Relaxed surfaces of ZrTiRh (Amm2)

Miller indices refer to the conventional cell with roughly a = 8.6 Å, b = 5.5 Å, c = 9.0 Å. A slab's termination, or an adsorbate's site, needn't be the most stable one. Unless it was free, the lattice is the bulk crystal's, which may come from another functional.

A (001) slab (8 Rh, 8 Ti and 8 Zr atoms), relaxed in RPBE with the first 10 atoms held:
24
Lattice="5.5414 0 0 0 8.5615 0 0 0 23.2168" pbc="T T F"
Ti 0 4.281 9.792
Ti 1.428 0 10.338
Ti 4.114 0 10.338
Rh 0 2.06 11.127
Rh 0 6.502 11.127
Rh 1.414 4.281 12.09
Rh 4.127 4.281 12.09
Zr 2.771 1.742 12.65
Zr 2.771 6.819 12.65
Ti 0 0 12.674
Rh 1.438 4.281 7.814
Rh 4.104 4.281 7.814
Ti 2.771 0 8.003
Zr 0 1.695 8.196
Zr 0 6.867 8.196
Zr 2.771 2.652 9.61
Zr 2.771 5.909 9.61
Zr 0 2.659 14.084
Zr 0 5.902 14.084
Ti 2.771 4.281 14.26
Ti 1.393 0 14.911
Ti 4.148 0 14.911
Rh 2.771 2.102 15.415
Rh 2.771 6.459 15.415

A (001) slab (8 Rh, 8 Ti and 8 Zr atoms), relaxed in RPBE with the first 12 atoms held:
24
Lattice="5.5414 0 0 0 8.5615 0 0 0 23.2168" pbc="T T F"
Rh 1.438 4.281 6.564
Rh 4.104 4.281 6.564
Ti 2.771 0 6.753
Zr 0 1.695 6.946
Zr 0 6.867 6.946
Zr 2.771 2.652 8.36
Zr 2.771 5.909 8.36
Ti 0 4.281 8.542
Ti 1.428 0 9.088
Ti 4.114 0 9.088
Rh 0 2.06 9.877
Rh 0 6.502 9.877
Rh 1.396 4.281 10.924
Rh 4.145 4.281 10.924
Ti 0 0 11.546
Zr 2.771 1.638 11.464
Zr 2.771 6.923 11.464
Zr 0 2.653 12.859
Zr 0 5.908 12.859
Ti 2.771 4.281 13.007
Ti 1.41 0 13.747
Ti 4.131 0 13.747
Rh 2.771 2.125 14.222
Rh 2.771 6.437 14.222

A (001) slab (8 Rh, 8 Ti and 8 Zr atoms), relaxed in RPBE with the first 12 atoms held:
24
Lattice="5.5414 0 0 0 8.5615 0 0 0 23.2168" pbc="T T F"
Rh 2.771 2.102 6.552
Rh 2.771 6.459 6.552
Ti 1.393 0 7.056
Ti 4.148 0 7.056
Ti 2.771 4.281 7.707
Zr 0 2.659 7.882
Zr 0 5.902 7.882
Ti 0 0 9.293
Zr 2.771 1.742 9.317
Zr 2.771 6.819 9.317
Rh 1.414 4.281 9.877
Rh 4.127 4.281 9.877
Rh 0 2.034 10.894
Rh 0 6.528 10.894
Ti 1.411 0 11.823
Ti 4.13 0 11.823
Ti 0 4.281 12.141
Zr 2.771 2.648 12.4
Zr 2.771 5.913 12.4
Zr 0 1.728 13.881
Zr 0 6.833 13.881
Ti 2.771 0 14.091
Rh 1.433 4.281 14.166
Rh 4.108 4.281 14.166

A (001) slab with H added as an adsorbate (1 H, 16 Rh, 16 Ti and 16 Zr atoms), relaxed in RPBE with the first 24 atoms held:
49
Lattice="5.5414 8.5615 0 -5.5414 8.5615 0 0 0 23.2168" pbc="T T F"
Rh -2.771 6.459 6.552
Rh 2.771 6.459 6.552
Rh -2.771 10.664 6.552
Rh 2.771 10.664 6.552
Ti -4.148 8.562 7.056
Ti -1.393 8.562 7.056
Ti 1.393 8.562 7.056
Ti 4.148 8.562 7.056
Ti -2.771 4.281 7.707
Ti 2.771 4.281 7.707
Zr 0 2.659 7.882
Zr 0 5.902 7.882
Zr 0 11.221 7.882
Zr 0 14.464 7.882
Ti 0 0 9.293
Zr -2.771 6.819 9.317
Zr 2.771 6.819 9.317
Ti 0 8.562 9.293
Zr -2.771 10.304 9.317
Zr 2.771 10.304 9.317
Rh -1.414 4.281 9.877
Rh 1.414 4.281 9.877
Rh -1.414 12.842 9.877
Rh 1.414 12.842 9.877
Rh -0.001 2.03 10.9
Rh 0.001 6.528 10.893
Rh 0.001 10.595 10.893
Rh -0.001 15.093 10.9
Ti -4.124 8.562 11.784
Ti -1.412 8.562 11.813
Ti 1.417 8.562 11.803
Ti 4.151 8.562 11.847
Ti 0.003 4.274 12.144
Ti 0.003 12.849 12.144
Zr -2.785 5.924 12.41
Zr 2.78 5.916 12.408
Zr -2.785 11.199 12.41
Zr 2.78 11.207 12.408
Zr 0.048 1.662 13.949
Zr -0.002 6.841 13.869
Zr -0.002 10.282 13.869
Zr 0.048 15.461 13.949
Ti -2.84 8.562 14.101
Ti 2.699 8.562 14.092
Rh -1.425 4.263 14.165
Rh 1.431 4.27 14.163
Rh -1.425 12.86 14.165
Rh 1.431 12.853 14.163
H -4.671 8.562 15.051

A (001) slab with H added as an adsorbate (1 H, 16 Rh, 16 Ti and 16 Zr atoms), relaxed in RPBE with the first 24 atoms held:
49
Lattice="5.5414 8.5615 0 -5.5414 8.5615 0 0 0 23.2168" pbc="T T F"
Rh -1.438 4.281 6.564
Rh 1.438 4.281 6.564
Rh -1.438 12.842 6.564
Rh 1.438 12.842 6.564
Ti -2.771 8.562 6.753
Ti 2.771 8.562 6.753
Zr 0 1.695 6.946
Zr 0 6.867 6.946
Zr 0 10.256 6.946
Zr 0 15.428 6.946
Zr -2.771 5.909 8.36
Zr 2.771 5.909 8.36
Zr -2.771 11.214 8.36
Zr 2.771 11.214 8.36
Ti 0 4.281 8.542
Ti 0 12.842 8.542
Ti -4.114 8.562 9.088
Ti -1.428 8.562 9.088
Ti 1.428 8.562 9.088
Ti 4.114 8.562 9.088
Rh 0 2.06 9.877
Rh 0 6.502 9.877
Rh 0 10.621 9.877
Rh 0 15.063 9.877
Rh -1.393 4.284 10.925
Rh 1.393 4.284 10.925
Rh -1.402 12.836 10.915
Rh 1.402 12.836 10.915
Ti 0 0.098 11.528
Zr -2.74 6.942 11.457
Zr 2.74 6.942 11.457
Ti 0 8.54 11.532
Zr -2.779 10.219 11.465
Zr 2.779 10.219 11.465
Zr 0 11.202 12.846
Zr 0 14.514 12.821
Zr 0 2.706 12.882
Zr 0 5.966 12.923
Ti -2.761 4.309 12.995
Ti 2.761 4.309 12.995
Ti -4.131 8.598 13.738
Ti 4.131 8.598 13.738
Ti -1.379 8.546 13.777
Ti 1.379 8.546 13.777
Rh -3.092 6.405 14.233
Rh 3.092 6.405 14.233
Rh -2.674 10.669 14.222
Rh 2.674 10.669 14.222
H 0 7.341 14.557

A (001) slab with H added as an adsorbate (1 H, 16 Rh, 16 Ti and 16 Zr atoms), relaxed in RPBE with the first 24 atoms held:
49
Lattice="5.5414 8.5615 0 -5.5414 8.5615 0 0 0 23.2168" pbc="T T F"
Rh -2.771 6.459 6.552
Rh 2.771 6.459 6.552
Rh -2.771 10.664 6.552
Rh 2.771 10.664 6.552
Ti -4.148 8.562 7.056
Ti -1.393 8.562 7.056
Ti 1.393 8.562 7.056
Ti 4.148 8.562 7.056
Ti -2.771 4.281 7.707
Ti 2.771 4.281 7.707
Zr 0 2.659 7.882
Zr 0 5.902 7.882
Zr 0 11.221 7.882
Zr 0 14.464 7.882
Ti 0 0 9.293
Zr -2.771 6.819 9.317
Zr 2.771 6.819 9.317
Ti 0 8.562 9.293
Zr -2.771 10.304 9.317
Zr 2.771 10.304 9.317
Rh -1.414 4.281 9.877
Rh 1.414 4.281 9.877
Rh -1.414 12.842 9.877
Rh 1.414 12.842 9.877
Rh 0 2.034 10.889
Rh 0 6.536 10.907
Rh 0 10.587 10.907
Rh 0 15.09 10.889
Ti -4.128 8.562 11.796
Ti -1.405 8.562 11.844
Ti 1.405 8.562 11.844
Ti 4.128 8.562 11.796
Ti 0 4.285 12.137
Ti 0 12.838 12.137
Zr -2.767 5.924 12.413
Zr 2.767 5.924 12.413
Zr -2.767 11.199 12.413
Zr 2.767 11.199 12.413
Zr 0 1.724 13.884
Zr 0 6.891 13.949
Zr 0 10.232 13.949
Zr 0 15.399 13.884
Ti -2.847 8.562 14.105
Ti 2.847 8.562 14.105
Rh -1.429 4.302 14.161
Rh 1.429 4.302 14.161
Rh -1.429 12.821 14.161
Rh 1.429 12.821 14.161
H 0 8.562 15.211

A (001) slab with O added as an adsorbate (1 O, 16 Rh, 16 Ti and 16 Zr atoms), relaxed in RPBE with the first 24 atoms held:
49
Lattice="5.5414 8.5615 0 -5.5414 8.5615 0 0 0 23.2168" pbc="T T F"
Rh -2.771 6.459 6.552
Rh 2.771 6.459 6.552
Rh -2.771 10.664 6.552
Rh 2.771 10.664 6.552
Ti -4.148 8.562 7.056
Ti -1.393 8.562 7.056
Ti 1.393 8.562 7.056
Ti 4.148 8.562 7.056
Ti -2.771 4.281 7.707
Ti 2.771 4.281 7.707
Zr 0 2.659 7.882
Zr 0 5.902 7.882
Zr 0 11.221 7.882
Zr 0 14.464 7.882
Ti 0 0 9.293
Zr -2.771 6.819 9.317
Zr 2.771 6.819 9.317
Ti 0 8.562 9.293
Zr -2.771 10.304 9.317
Zr 2.771 10.304 9.317
Rh -1.414 4.281 9.877
Rh 1.414 4.281 9.877
Rh -1.414 12.842 9.877
Rh 1.414 12.842 9.877
Rh 0.004 2.029 10.897
Rh -0.005 6.526 10.898
Rh -0.005 10.597 10.898
Rh 0.003 15.093 10.895
Ti 4.098 8.562 11.726
Ti -1.431 8.561 11.784
Ti 1.402 8.561 11.805
Ti -4.181 8.561 11.906
Ti 0.001 4.266 12.156
Ti 0.001 12.856 12.155
Zr -2.784 5.917 12.419
Zr 2.779 5.928 12.403
Zr -2.784 11.205 12.421
Zr 2.779 11.196 12.404
Zr -0.004 6.848 13.869
Zr -0.006 10.276 13.869
Zr -0.1 1.632 13.987
Zr -0.099 15.49 13.99
Ti -2.618 8.562 14.09
Ti 2.855 8.561 14.134
Rh -1.435 4.263 14.167
Rh 1.419 4.282 14.166
Rh 1.419 12.845 14.165
Rh -1.435 12.862 14.166
O 4.608 8.559 15.07

A (001) slab with O added as an adsorbate (1 O, 16 Rh, 16 Ti and 16 Zr atoms), relaxed in RPBE with the first 24 atoms held:
49
Lattice="5.5414 8.5615 0 -5.5414 8.5615 0 0 0 23.2168" pbc="T T F"
Rh -1.438 4.281 6.564
Rh 1.438 4.281 6.564
Rh -1.438 12.842 6.564
Rh 1.438 12.842 6.564
Ti -2.771 8.562 6.753
Ti 2.771 8.562 6.753
Zr 0 1.695 6.946
Zr 0 6.867 6.946
Zr 0 10.256 6.946
Zr 0 15.428 6.946
Zr -2.771 5.909 8.36
Zr 2.771 5.909 8.36
Zr -2.771 11.214 8.36
Zr 2.771 11.214 8.36
Ti 0 4.281 8.542
Ti 0 12.842 8.542
Ti -4.114 8.562 9.088
Ti -1.428 8.562 9.088
Ti 1.428 8.562 9.088
Ti 4.114 8.562 9.088
Rh 0 2.06 9.877
Rh 0 6.502 9.877
Rh 0 10.621 9.877
Rh 0 15.063 9.877
Rh -1.392 4.296 10.911
Rh 1.388 4.295 10.912
Rh -1.409 12.828 10.888
Rh 1.406 12.828 10.888
Ti -0.002 0.121 11.493
Zr -2.7 6.959 11.459
Zr 2.697 6.962 11.458
Ti -0.004 8.584 11.54
Zr -2.766 10.218 11.469
Zr 2.767 10.217 11.468
Zr -0.001 14.516 12.786
Zr 0.003 2.728 12.851
Zr 0 11.199 12.874
Ti -2.781 4.327 12.968
Ti 2.781 4.333 12.968
Zr -0.002 5.971 13.021
Ti -4.155 8.632 13.705
Ti 4.147 8.635 13.707
Ti 1.411 8.522 13.849
Ti -1.416 8.521 13.854
Rh -3.24 6.399 14.232
Rh 3.245 6.403 14.238
Rh -2.712 10.718 14.208
Rh 2.661 10.717 14.213
O -0.002 7.427 14.609

A (001) slab with O2H added as an adsorbate (1 H, 2 O, 16 Rh, 16 Ti and 16 Zr atoms), relaxed in RPBE with the first 24 atoms held:
51
Lattice="5.5414 8.5615 0 -5.5414 8.5615 0 0 0 23.2168" pbc="T T F"
Rh -2.771 6.459 6.552
Rh 2.771 6.459 6.552
Rh -2.771 10.664 6.552
Rh 2.771 10.664 6.552
Ti -4.148 8.562 7.056
Ti -1.393 8.562 7.056
Ti 1.393 8.562 7.056
Ti 4.148 8.562 7.056
Ti -2.771 4.281 7.707
Ti 2.771 4.281 7.707
Zr 0 2.659 7.882
Zr 0 5.902 7.882
Zr 0 11.221 7.882
Zr 0 14.464 7.882
Ti 0 0 9.293
Zr -2.771 6.819 9.317
Zr 2.771 6.819 9.317
Ti 0 8.562 9.293
Zr -2.771 10.304 9.317
Zr 2.771 10.304 9.317
Rh -1.414 4.281 9.877
Rh 1.414 4.281 9.877
Rh -1.414 12.842 9.877
Rh 1.414 12.842 9.877
Rh -0.016 2.04 10.91
Rh 0.008 6.537 10.877
Rh 0.014 10.59 10.902
Rh -0.013 15.088 10.884
Ti -1.427 8.553 11.727
Ti -4.131 8.551 11.801
Ti 4.106 8.554 11.82
Ti 1.359 8.526 11.91
Ti 0.016 12.826 12.14
Ti -0.011 4.322 12.16
Zr -2.74 5.929 12.399
Zr 2.764 5.888 12.382
Zr -2.761 11.199 12.357
Zr 2.745 11.209 12.437
Zr 0.014 1.723 13.834
Zr 0.017 15.4 13.834
Zr -0.114 10.232 13.983
Zr -0.004 6.953 14.14
Ti -2.688 8.562 14.117
Rh -1.425 12.817 14.146
Rh 1.437 4.182 14.158
Rh -1.407 4.359 14.178
Ti 2.79 8.438 14.19
Rh 1.431 12.855 14.167
O -0.996 8.658 15.062
O 1.613 7.577 15.576
H 2.051 6.849 16.055

A (001) slab with O2H added as an adsorbate (1 H, 2 O, 16 Rh, 16 Ti and 16 Zr atoms), relaxed in RPBE with the first 24 atoms held:
51
Lattice="5.5414 8.5615 0 -5.5414 8.5615 0 0 0 23.2168" pbc="T T F"
Rh -1.438 4.281 6.564
Rh 1.438 4.281 6.564
Rh -1.438 12.842 6.564
Rh 1.438 12.842 6.564
Ti -2.771 8.562 6.753
Ti 2.771 8.562 6.753
Zr 0 1.695 6.946
Zr 0 6.867 6.946
Zr 0 10.256 6.946
Zr 0 15.428 6.946
Zr -2.771 5.909 8.36
Zr 2.771 5.909 8.36
Zr -2.771 11.214 8.36
Zr 2.771 11.214 8.36
Ti 0 4.281 8.542
Ti 0 12.842 8.542
Ti -4.114 8.562 9.088
Ti -1.428 8.562 9.088
Ti 1.428 8.562 9.088
Ti 4.114 8.562 9.088
Rh 0 2.06 9.877
Rh 0 6.502 9.877
Rh 0 10.621 9.877
Rh 0 15.063 9.877
Rh 1.451 4.278 10.845
Rh -1.377 4.281 10.9
Rh 1.421 12.843 10.877
Rh -1.398 12.842 11.025
Zr -2.743 6.919 11.429
Zr 2.798 10.208 11.43
Ti 0.026 0.055 11.521
Zr 2.773 6.859 11.483
Ti 0.029 8.505 11.519
Zr -2.771 10.259 11.481
Zr 0 11.177 12.826
Zr 0.001 14.509 12.826
Zr 0.048 2.711 12.865
Zr 0.049 5.847 12.865
Ti 2.727 12.844 12.938
Ti 2.647 4.274 13.392
Ti -1.392 8.421 13.72
Ti 1.477 8.513 13.707
Ti -4.064 8.604 13.706
Ti 4.15 8.705 13.725
O 0.73 4.276 14.027
Rh -3.052 6.394 14.22
Rh 2.487 10.731 14.216
Rh 3.145 6.612 14.287
Rh -2.38 10.508 14.297
O -2.304 12.956 15.304
H 2.53 4.354 15.971

A (001) slab (8 Rh, 8 Ti and 8 Zr atoms), relaxed in r2SCAN with the first 10 atoms held:
24
Lattice="5.4932 0 0 0 8.4516 0 0 0 23.1347" pbc="T T F"
Ti 0 4.226 9.787
Ti 1.415 0 10.303
Ti 4.079 0 10.303
Rh 0 2.025 11.088
Rh 0 6.426 11.088
Rh 1.4 4.226 12.047
Rh 4.093 4.226 12.047
Ti 0 0 12.618
Zr 2.747 1.734 12.592
Zr 2.747 6.718 12.592
Rh 1.43 4.226 7.832
Rh 4.063 4.226 7.832
Ti 2.747 0 7.994
Zr 0 1.693 8.153
Zr 0 6.759 8.153
Zr 2.747 2.613 9.596
Zr 2.747 5.839 9.596
Zr 0 2.627 14.028
Zr 0 5.825 14.028
Ti 2.747 4.226 14.205
Ti 1.385 0 14.827
Ti 4.109 0 14.827
Rh 2.747 2.071 15.318
Rh 2.747 6.38 15.318

A (001) slab (8 Rh, 8 Ti and 8 Zr atoms), relaxed in r2SCAN with the first 12 atoms held:
24
Lattice="5.4932 0 0 0 8.4516 0 0 0 23.1347" pbc="T T F"
Rh 1.43 4.226 6.582
Rh 4.063 4.226 6.582
Ti 2.747 0 6.744
Zr 0 1.693 6.903
Zr 0 6.759 6.903
Zr 2.747 2.613 8.346
Zr 2.747 5.839 8.346
Ti 0 4.226 8.537
Ti 1.415 0 9.053
Ti 4.079 0 9.053
Rh 0 2.025 9.838
Rh 0 6.426 9.838
Rh 1.382 4.226 10.889
Rh 4.112 4.226 10.889
Zr 2.747 1.637 11.407
Zr 2.747 6.815 11.407
Ti 0 0 11.485
Zr 0 2.62 12.806
Zr 0 5.832 12.806
Ti 2.747 4.226 12.95
Ti 1.4 0 13.662
Ti 4.094 0 13.662
Rh 2.747 2.089 14.125
Rh 2.747 6.362 14.125

A (001) slab (8 Rh, 8 Ti and 8 Zr atoms), relaxed in r2SCAN with the first 12 atoms held:
24
Lattice="5.4932 0 0 0 8.4516 0 0 0 23.1347" pbc="T T F"
Rh 2.747 2.071 6.567
Rh 2.747 6.38 6.567
Ti 1.385 0 7.057
Ti 4.109 0 7.057
Ti 2.747 4.226 7.68
Zr 0 2.627 7.856
Zr 0 5.825 7.856
Ti 0 0 9.267
Zr 2.747 1.734 9.292
Zr 2.747 6.718 9.292
Rh 1.4 4.226 9.838
Rh 4.093 4.226 9.838
Rh 0 1.993 10.848
Rh 0 6.459 10.848
Ti 1.388 0 11.79
Ti 4.105 0 11.79
Ti 0 4.226 12.065
Zr 2.747 2.607 12.333
Zr 2.747 5.845 12.333
Zr 0 1.729 13.855
Zr 0 6.723 13.855
Ti 2.747 0 14.019
Rh 1.426 4.226 14.065
Rh 4.067 4.226 14.065

A (001) slab with H2O added as an adsorbate (2 H, 1 O, 16 Rh, 16 Ti and 16 Zr atoms), relaxed in r2SCAN with the first 24 atoms held:
51
Lattice="5.4932 8.4516 0 -5.4932 8.4516 0 0 0 23.1347" pbc="T T F"
Rh -2.747 6.38 6.567
Rh 2.747 6.38 6.567
Rh -2.747 10.523 6.567
Rh 2.747 10.523 6.567
Ti -4.109 8.452 7.057
Ti -1.385 8.452 7.057
Ti 1.385 8.452 7.057
Ti 4.109 8.452 7.057
Ti -2.747 4.226 7.68
Ti 2.747 4.226 7.68
Zr 0 2.627 7.856
Zr 0 5.825 7.856
Zr 0 11.078 7.856
Zr 0 14.277 7.856
Ti 0 0 9.267
Zr -2.747 6.718 9.292
Zr 2.747 6.718 9.292
Ti 0 8.452 9.267
Zr -2.747 10.186 9.292
Zr 2.747 10.186 9.292
Rh -1.4 4.226 9.838
Rh 1.4 4.226 9.838
Rh -1.4 12.677 9.838
Rh 1.4 12.677 9.838
Rh 0 6.461 10.839
Rh -0.001 14.915 10.84
Rh 0.004 1.99 10.856
Rh -0.005 10.444 10.865
Ti -1.39 8.417 11.819
Ti 1.39 8.423 11.771
Ti 4.108 8.442 11.801
Ti -4.095 8.455 11.773
Ti 0.008 4.236 12.07
Ti -0.006 12.687 12.053
Zr -2.75 5.824 12.311
Zr 2.739 5.846 12.333
Zr 2.757 11.054 12.325
Zr -2.751 11.057 12.359
Zr 0.048 10.213 13.806
Zr 0.023 1.703 13.868
Zr -0.006 6.735 13.924
Zr 0.019 15.173 13.851
Ti 2.687 8.441 14.023
Rh -1.42 4.15 14.067
Rh 1.414 4.261 14.074
Ti -2.789 8.374 14.064
Rh -1.419 12.69 14.065
Rh 1.44 12.722 14.066
H -2.261 6.237 15.529
O -1.724 7.073 15.652
H -1.596 7.258 16.594

A (001) slab with H2O added as an adsorbate (2 H, 1 O, 16 Rh, 16 Ti and 16 Zr atoms), relaxed in r2SCAN with the first 24 atoms held:
51
Lattice="5.4932 8.4516 0 -5.4932 8.4516 0 0 0 23.1347" pbc="T T F"
Rh -2.747 6.38 6.567
Rh 2.747 6.38 6.567
Rh -2.747 10.523 6.567
Rh 2.747 10.523 6.567
Ti -4.109 8.452 7.057
Ti -1.385 8.452 7.057
Ti 1.385 8.452 7.057
Ti 4.109 8.452 7.057
Ti -2.747 4.226 7.68
Ti 2.747 4.226 7.68
Zr 0 2.627 7.856
Zr 0 5.825 7.856
Zr 0 11.078 7.856
Zr 0 14.277 7.856
Ti 0 0 9.267
Zr -2.747 6.718 9.292
Zr 2.747 6.718 9.292
Ti 0 8.452 9.267
Zr -2.747 10.186 9.292
Zr 2.747 10.186 9.292
Rh -1.4 4.226 9.838
Rh 1.4 4.226 9.838
Rh -1.4 12.677 9.838
Rh 1.4 12.677 9.838
Rh 0.002 1.987 10.832
Rh -0.002 10.438 10.837
Rh -0.001 6.455 10.854
Rh 0.001 14.906 10.865
Ti -4.11 8.481 11.802
Ti -1.391 8.477 11.79
Ti 1.387 8.477 11.788
Ti 4.107 8.476 11.777
Ti 0 4.193 12.08
Ti -0.001 12.664 12.058
Zr -2.742 5.849 12.312
Zr 2.739 5.849 12.3
Zr -2.762 11.055 12.362
Zr 2.763 11.051 12.358
Zr -0.002 6.738 13.836
Zr -0.014 15.172 13.821
Zr 0.003 10.198 13.878
Zr -0.014 1.684 14
Ti -2.738 8.424 14.022
Ti 2.766 8.421 14.007
Rh -1.433 4.319 14.067
Rh 1.428 4.32 14.066
Rh -1.432 12.683 14.061
Rh 1.426 12.668 14.063
H -0.048 3.243 16.126
O -0.048 2.263 16.236
H -0.866 2.04 16.701

A (001) slab with H2O added as an adsorbate (2 H, 1 O, 16 Rh, 16 Ti and 16 Zr atoms), relaxed in r2SCAN with the first 24 atoms held:
51
Lattice="5.4932 8.4516 0 -5.4932 8.4516 0 0 0 23.1347" pbc="T T F"
Rh -1.43 4.226 6.582
Rh 1.43 4.226 6.582
Rh -1.43 12.677 6.582
Rh 1.43 12.677 6.582
Ti -2.747 8.452 6.744
Ti 2.747 8.452 6.744
Zr 0 1.693 6.903
Zr 0 6.759 6.903
Zr 0 10.145 6.903
Zr 0 15.21 6.903
Zr -2.747 5.839 8.346
Zr 2.747 5.839 8.346
Zr -2.747 11.064 8.346
Zr 2.747 11.064 8.346
Ti 0 4.226 8.537
Ti 0 12.677 8.537
Ti -4.079 8.452 9.053
Ti -1.415 8.452 9.053
Ti 1.415 8.452 9.053
Ti 4.079 8.452 9.053
Rh 0 2.025 9.838
Rh 0 6.426 9.838
Rh 0 10.477 9.838
Rh 0 14.878 9.838
Rh -1.37 4.226 10.907
Rh 1.37 4.226 10.907
Rh -1.387 12.677 10.856
Rh 1.387 12.677 10.856
Zr -2.727 6.811 11.404
Zr 2.727 6.811 11.404
Zr -2.766 10.091 11.404
Zr 2.766 10.091 11.404
Ti 0 0.03 11.469
Ti 0 8.422 11.47
Zr 0 11.045 12.784
Zr 0 14.309 12.783
Zr 0 2.619 12.866
Zr 0 5.828 12.868
Ti -2.673 12.677 12.925
Ti 2.673 12.677 12.925
Ti -1.39 8.407 13.659
Ti 1.39 8.407 13.659
Ti -4.105 8.497 13.659
Ti 4.105 8.497 13.659
Rh -2.866 6.351 14.106
Rh 2.866 6.351 14.106
Rh -2.628 10.554 14.107
Rh 2.628 10.554 14.107
O 0 4.226 14.719
H -0.804 4.22 15.277
H 0.804 4.22 15.277

A (001) slab with NH3 added as an adsorbate (3 H, 1 N, 16 Rh, 16 Ti and 16 Zr atoms), relaxed in r2SCAN with the first 24 atoms held:
52
Lattice="5.4932 8.4516 0 -5.4932 8.4516 0 0 0 23.1347" pbc="T T F"
Rh -2.747 6.38 6.567
Rh 2.747 6.38 6.567
Rh -2.747 10.523 6.567
Rh 2.747 10.523 6.567
Ti -4.109 8.452 7.057
Ti -1.385 8.452 7.057
Ti 1.385 8.452 7.057
Ti 4.109 8.452 7.057
Ti -2.747 4.226 7.68
Ti 2.747 4.226 7.68
Zr 0 2.627 7.856
Zr 0 5.825 7.856
Zr 0 11.078 7.856
Zr 0 14.277 7.856
Ti 0 0 9.267
Zr -2.747 6.718 9.292
Zr 2.747 6.718 9.292
Ti 0 8.452 9.267
Zr -2.747 10.186 9.292
Zr 2.747 10.186 9.292
Rh -1.4 4.226 9.838
Rh 1.4 4.226 9.838
Rh -1.4 12.677 9.838
Rh 1.4 12.677 9.838
Rh 0 1.985 10.826
Rh 0 10.437 10.836
Rh 0.001 6.456 10.855
Rh 0 14.906 10.867
Ti -4.111 8.488 11.794
Ti -1.39 8.481 11.785
Ti 1.392 8.481 11.783
Ti 4.113 8.487 11.796
Ti 0 4.196 12.074
Ti 0.001 12.661 12.056
Zr -2.742 5.849 12.309
Zr 2.743 5.848 12.31
Zr -2.76 11.054 12.365
Zr 2.761 11.055 12.366
Zr 0.002 6.747 13.828
Zr 0.003 15.171 13.817
Zr 0.003 10.192 13.884
Zr 0 1.708 14.032
Ti -2.75 8.42 14.014
Ti 2.744 8.419 14.013
Rh -1.429 4.315 14.062
Rh 1.432 4.308 14.06
Rh -1.423 12.679 14.066
Rh 1.426 12.679 14.066
N -0.063 2.099 16.386
H -0.973 2.485 16.628
H 0.634 2.802 16.621
H 0.097 1.276 16.956

A (001) slab with NH3 added as an adsorbate (3 H, 1 N, 16 Rh, 16 Ti and 16 Zr atoms), relaxed in r2SCAN with the first 24 atoms held:
52
Lattice="5.4932 8.4516 0 -5.4932 8.4516 0 0 0 23.1347" pbc="T T F"
Rh -2.747 6.38 6.567
Rh 2.747 6.38 6.567
Rh -2.747 10.523 6.567
Rh 2.747 10.523 6.567
Ti -4.109 8.452 7.057
Ti -1.385 8.452 7.057
Ti 1.385 8.452 7.057
Ti 4.109 8.452 7.057
Ti -2.747 4.226 7.68
Ti 2.747 4.226 7.68
Zr 0 2.627 7.856
Zr 0 5.825 7.856
Zr 0 11.078 7.856
Zr 0 14.277 7.856
Ti 0 0 9.267
Zr -2.747 6.718 9.292
Zr 2.747 6.718 9.292
Ti 0 8.452 9.267
Zr -2.747 10.186 9.292
Zr 2.747 10.186 9.292
Rh -1.4 4.226 9.838
Rh 1.4 4.226 9.838
Rh -1.4 12.677 9.838
Rh 1.4 12.677 9.838
Rh 0.007 1.993 10.85
Rh -0.004 6.46 10.844
Rh -0.004 10.444 10.845
Rh 0.008 14.911 10.849
Ti -4.096 8.452 11.815
Ti -1.403 8.451 11.755
Ti 1.393 8.451 11.773
Ti 4.095 8.45 11.765
Ti 0.001 4.231 12.063
Ti 0.001 12.674 12.062
Zr 2.744 5.836 12.317
Zr 2.744 11.068 12.316
Zr -2.74 5.853 12.365
Zr -2.74 11.051 12.364
Zr -0.053 1.732 13.815
Zr 0.011 6.732 13.841
Zr 0.013 10.172 13.837
Zr -0.052 15.171 13.819
Ti 2.776 8.453 14.009
Rh -1.43 4.213 14.07
Rh 1.415 4.233 14.068
Ti -2.621 8.458 14.131
Rh -1.43 12.691 14.07
Rh 1.416 12.671 14.068
N -2.985 8.515 16.358
H -3.966 8.471 16.623
H -2.602 9.379 16.733
H -2.505 7.74 16.808

A (001) slab with NH3 added as an adsorbate (3 H, 1 N, 16 Rh, 16 Ti and 16 Zr atoms), relaxed in r2SCAN with the first 24 atoms held:
52
Lattice="5.4932 8.4516 0 -5.4932 8.4516 0 0 0 23.1347" pbc="T T F"
Rh -1.43 4.226 6.582
Rh 1.43 4.226 6.582
Rh -1.43 12.677 6.582
Rh 1.43 12.677 6.582
Ti -2.747 8.452 6.744
Ti 2.747 8.452 6.744
Zr 0 1.693 6.903
Zr 0 6.759 6.903
Zr 0 10.145 6.903
Zr 0 15.21 6.903
Zr -2.747 5.839 8.346
Zr 2.747 5.839 8.346
Zr -2.747 11.064 8.346
Zr 2.747 11.064 8.346
Ti 0 4.226 8.537
Ti 0 12.677 8.537
Ti -4.079 8.452 9.053
Ti -1.415 8.452 9.053
Ti 1.415 8.452 9.053
Ti 4.079 8.452 9.053
Rh 0 2.025 9.838
Rh 0 6.426 9.838
Rh 0 10.477 9.838
Rh 0 14.878 9.838
Rh -1.377 4.229 10.894
Rh 1.38 4.225 10.889
Rh -1.383 12.672 10.889
Rh 1.384 12.686 10.884
Zr 2.734 6.827 11.344
Zr -2.755 6.79 11.428
Zr -2.746 10.111 11.424
Zr 2.755 10.076 11.379
Ti -0.027 8.386 11.485
Ti -5.471 8.467 11.489
Zr 0.002 2.633 12.819
Zr -0.003 5.807 12.84
Zr 0.017 11.047 12.778
Zr -0.052 14.296 12.821
Ti 2.741 4.299 12.951
Ti 2.738 12.638 12.951
Ti 1.455 8.348 13.624
Ti 4.048 8.436 13.626
Ti -1.341 8.449 13.726
Ti -4.132 8.451 13.715
Rh -2.678 6.408 14.078
Rh -2.829 10.497 14.075
Rh 2.489 10.524 14.118
Rh 3.057 6.336 14.313
N 3.093 5.767 16.432
H -1.68 13.517 16.567
H 2.202 5.36 16.692
H 3.286 6.543 17.054
